Relaxed surfaces of ThCl4 (I41/amd)

Miller indices refer to the conventional cell with roughly a = 8.6 Å, c = 7.5 Å. A slab's termination, or an adsorbate's site, needn't be the most stable one. Unless it was free, the lattice is the bulk crystal's, which may come from another functional.

A (001) slab (24 Cl and 6 Th atoms), relaxed in r2SCAN:
30
Lattice="8.541 0 0 0 8.541 0 0 0 26.2318" pbc="T T F"
Cl 2.633 6.406 7.924
Cl 5.908 6.406 7.924
Cl 0 0.312 8.082
Cl 0 3.958 8.082
Th 0 6.406 8.835
Cl 4.27 0.546 9.666
Cl 4.27 3.725 9.666
Th 4.27 6.406 10.229
Cl 1.652 6.406 11.081
Cl 6.889 6.406 11.081
Cl 1.588 2.135 11.592
Cl 6.953 2.135 11.592
Th 4.27 2.135 12.123
Cl 4.27 4.788 12.694
Cl 4.27 8.024 12.694
Cl 0 4.788 13.538
Cl 0 8.024 13.538
Th 0 2.135 14.109
Cl 2.682 2.135 14.64
Cl 5.859 2.135 14.64
Cl 2.619 6.406 15.151
Cl 5.922 6.406 15.151
Th 0 6.406 16.003
Cl 0 0.546 16.566
Cl 0 3.725 16.566
Th 4.27 6.406 17.397
Cl 4.27 0.312 18.15
Cl 4.27 3.958 18.15
Cl 1.638 6.406 18.308
Cl 6.903 6.406 18.308

A (101) slab (24 Cl and 6 Th atoms), relaxed in r2SCAN:
30
Lattice="7.1353 0 0 -2.0235 6.8424 0 0 0 31.1182" pbc="T T F"
Cl 1.617 1.457 7.418
Cl 5.213 4.102 8.322
Cl 5.452 0.578 8.772
Cl 1.524 4.871 8.772
Th 0.261 2.471 9.331
Th 3.798 5.159 10.512
Cl 0.614 0.193 11.028
Cl 2.545 2.778 11.028
Cl 6.005 3.509 11.429
Cl 1.927 6.556 11.925
Cl 4.137 4.905 13.483
Cl 2.031 1.148 14.07
Cl 5.591 1.826 14.432
Cl 0.367 4.384 14.432
Th 2.264 6.305 14.849
Th 0.718 2.129 16.269
Cl 2.615 4.049 16.686
Cl 4.526 6.608 16.686
Cl 2.975 0.443 17.048
Cl 5.981 3.528 17.635
Cl 1.055 1.877 19.193
Cl 4.112 4.924 19.689
Cl 4.392 1.398 20.09
Cl 0.437 5.655 20.09
Th -0.815 3.275 20.606
Th 2.722 5.963 21.788
Cl 6.689 1.013 22.346
Cl 1.458 3.562 22.346
Cl 4.905 4.332 22.796
Cl 3.389 0.133 23.7

A (112) slab (32 Cl and 8 Th atoms), relaxed in r2SCAN:
40
Lattice="7.1353 0 0 0 12.0788 0 0 0 28.2238" pbc="T T F"
Cl 2.319 5.611 7.847
Cl 5.887 6.468 7.847
Cl 5.664 2.78 8.19
Cl 2.096 9.299 8.19
Th 4.412 4.603 9.455
Th 0.845 7.475 9.455
Cl 2.342 2.789 9.864
Cl 5.909 9.29 9.864
Cl 0.409 0.401 10.912
Cl 6.63 5.589 10.922
Cl 3.063 6.49 10.922
Cl 3.976 11.677 10.912
Cl 4.697 3.325 11.995
Cl 1.13 8.754 11.995
Th 2.679 1.507 12.412
Th 6.247 10.572 12.412
Cl 0.829 3.384 13.091
Cl 4.397 8.695 13.091
Cl 4.937 0.355 13.899
Cl 1.37 11.724 13.899
Cl 6.139 5.684 14.324
Cl 2.571 6.394 14.324
Cl 3.112 2.655 15.132
Cl 6.68 9.424 15.132
Th 1.262 4.532 15.812
Th 4.83 7.547 15.812
Cl 6.379 2.715 16.229
Cl 2.811 9.364 16.229
Cl 4.446 0.45 17.301
Cl 3.533 5.638 17.312
Cl 7.1 6.441 17.312
Cl 0.878 11.629 17.301
Cl 1.599 3.251 18.36
Cl 5.167 8.828 18.36
Th 6.664 1.436 18.768
Th 3.097 10.643 18.768
Cl 5.413 3.26 20.034
Cl 1.845 8.819 20.034
Cl 1.622 0.428 20.377
Cl 5.19 11.651 20.377

A (213) slab (40 Cl and 10 Th atoms), relaxed in r2SCAN with the first 20 atoms held:
50
Lattice="7.1353 0 0 -2.0235 18.4014 0 0 0 27.1074" pbc="T T F"
Cl 0.592 14.211 11.509
Th -1.304 12.255 11.706
Cl 2.023 4.143 12.032
Cl 5.591 4.893 12.165
Cl 6.183 1.006 12.431
Cl 3.934 14.023 12.565
Cl 4.527 10.135 12.831
Cl 0.959 10.885 12.964
Th 4.287 2.773 13.29
Cl 2.39 0.818 13.487
Cl 2.616 7.702 13.62
Th 0.719 5.747 13.818
Cl 2.023 16.036 14.143
Cl -1.544 16.786 14.276
Cl -0.952 12.898 14.543
Cl 5.958 7.515 14.676
Cl 6.55 3.627 14.942
Cl 2.983 4.377 15.075
Th 4.287 14.666 15.401
Cl 2.39 12.711 15.598
Cl 1.601 14.332 7.576
Cl -1.847 17.041 7.79
Cl 1.722 18.034 7.962
Cl 0.053 2.253 8.713
Th 0.302 15.843 9.164
Cl 5.476 13.889 9.31
Th 5.888 0.286 9.68
Cl 3.622 7.724 9.728
Cl 0.085 10.6 9.873
Cl 3.571 11.448 10.07
Cl 3.903 2.045 10.481
Cl 2.598 16.494 10.726
Cl -0.971 17.523 10.913
Th 2.279 9.284 11.241
Cl 0.296 7.373 11.416
Cl 4.71 1.147 15.691
Th 0.704 17.638 15.867
Cl 3.954 9.398 16.194
Cl 0.385 10.427 16.381
Cl 1.103 6.475 16.627
Cl -0.589 15.473 17.037
Cl 2.898 16.321 17.235
Cl 1.384 0.796 17.379
Th -0.882 8.234 17.428
Cl 4.642 13.033 17.797
Th 2.681 11.078 17.944
Cl 4.953 6.267 18.394
Cl 1.26 8.888 19.146
Cl 4.83 9.88 19.318
Cl 1.382 12.589 19.532

A (100) slab (24 Cl and 6 Th atoms), relaxed in r2SCAN:
30
Lattice="7.5996 0 0 0 8.541 0 0 0 29.5087" pbc="T T F"
Cl 2.654 2.135 8.035
Cl 4.945 6.406 8.035
Cl 5.364 0.516 10.517
Cl 5.364 3.755 10.517
Cl 2.236 4.786 10.517
Cl 2.236 8.025 10.517
Th 3.041 2.135 10.552
Th 4.558 6.406 10.552
Cl 0.483 2.135 12.016
Cl 7.116 6.406 12.016
Cl 3.441 2.135 13.246
Cl 4.159 6.406 13.246
Cl 6.108 0.544 14.754
Th 0.955 2.135 14.754
Cl 6.108 3.726 14.754
Cl 1.492 4.815 14.754
Th 6.645 6.406 14.754
Cl 1.492 7.997 14.754
Cl 3.441 2.135 16.263
Cl 4.159 6.406 16.263
Cl 0.483 2.135 17.493
Cl 7.116 6.406 17.493
Cl 5.364 0.516 18.992
Th 3.041 2.135 18.957
Cl 5.364 3.755 18.992
Cl 2.236 4.786 18.992
Th 4.558 6.406 18.957
Cl 2.236 8.025 18.992
Cl 2.654 2.135 21.473
Cl 4.945 6.406 21.473

A (211) slab (32 Cl and 8 Th atoms), relaxed in r2SCAN:
40
Lattice="7.1353 0 0 -1.0647 11.3828 0 0 0 32.1923" pbc="T T F"
Cl 3.654 3.684 7.383
Cl 5.146 0.562 9.021
Th 4.469 2.937 9.685
Cl -0.336 4.554 9.652
Cl 3.236 5.14 10.797
Cl 2.159 2.042 11.086
Cl 4.923 8.598 11.108
Cl 1.099 7.163 11.78
Cl 5.821 2.526 12.071
Th 0.888 4.303 12.185
Th 6.306 8.461 13.246
Cl 1.356 10.382 13.201
Cl 6.051 5.634 13.579
Cl 5.05 10.806 14.021
Cl 2.624 4.854 14.179
Cl 0.588 2.493 14.571
Cl 4.021 7.872 14.861
Cl 4.167 1.665 15.124
Cl 0.535 8.363 15.612
Th 2.769 10.198 15.627
Th 2.343 3.097 16.565
Cl 4.577 4.933 16.581
Cl 2.01 0.247 17.068
Cl 1.091 5.424 17.331
Cl 4.523 10.802 17.621
Cl 2.488 8.441 18.014
Cl 0.061 2.49 18.171
Cl 6.196 7.661 18.613
Th 5.941 4.835 18.947
Cl 3.756 2.913 18.992
Th 4.224 8.993 20.007
Cl -0.709 10.769 20.121
Cl 4.012 6.133 20.412
Cl 0.189 4.697 21.084
Cl 2.953 11.254 21.107
Cl 1.875 8.155 21.395
Cl 5.448 8.741 22.54
Th 0.643 10.358 22.507
Cl 1.031 1.351 23.171
Cl 1.458 9.611 24.809

A (301) slab (32 Cl and 8 Th atoms), relaxed in r2SCAN with the first 20 atoms held:
40
Lattice="8.541 0 0 -4.2705 12.1731 0 0 0 28.9023" pbc="T T F"
Cl 0.539 4.407 12.59
Cl 3.732 4.407 12.59
Th 6.406 3.886 12.785
Cl -2.135 11.42 12.818
Cl 2.135 7.483 13.142
Cl 2.135 10.682 13.094
Cl -2.135 6.746 13.418
Th 2.135 2.107 13.451
Cl -0.539 1.586 13.647
Cl 4.809 1.586 13.647
Cl -0.539 9.463 15.256
Cl 4.809 9.463 15.256
Cl 6.406 4.303 15.484
Th 2.135 8.942 15.451
Cl 2.135 0.367 15.808
Cl 2.135 3.566 15.76
Th -2.135 7.163 16.117
Cl 2.135 11.802 16.084
Cl 0.539 6.642 16.313
Cl 3.732 6.642 16.313
Cl -2.135 10.405 7.671
Cl 2.135 8.257 8.449
Cl 0.532 11.638 9.922
Cl 3.738 11.638 9.922
Th -2.135 10.917 10.167
Cl 6.406 3.276 10.309
Cl 2.135 1.638 10.668
Th 2.135 9.436 10.709
Cl -0.514 8.684 10.937
Cl 4.784 8.684 10.937
Cl -0.514 2.365 17.965
Cl 4.784 2.365 17.965
Th 2.135 1.613 18.193
Cl 2.135 9.411 18.234
Cl -2.135 7.773 18.593
Th 6.406 0.132 18.735
Cl -3.738 11.584 18.98
Cl -0.532 11.584 18.98
Cl 2.135 2.792 20.453
Cl 6.406 0.644 21.231
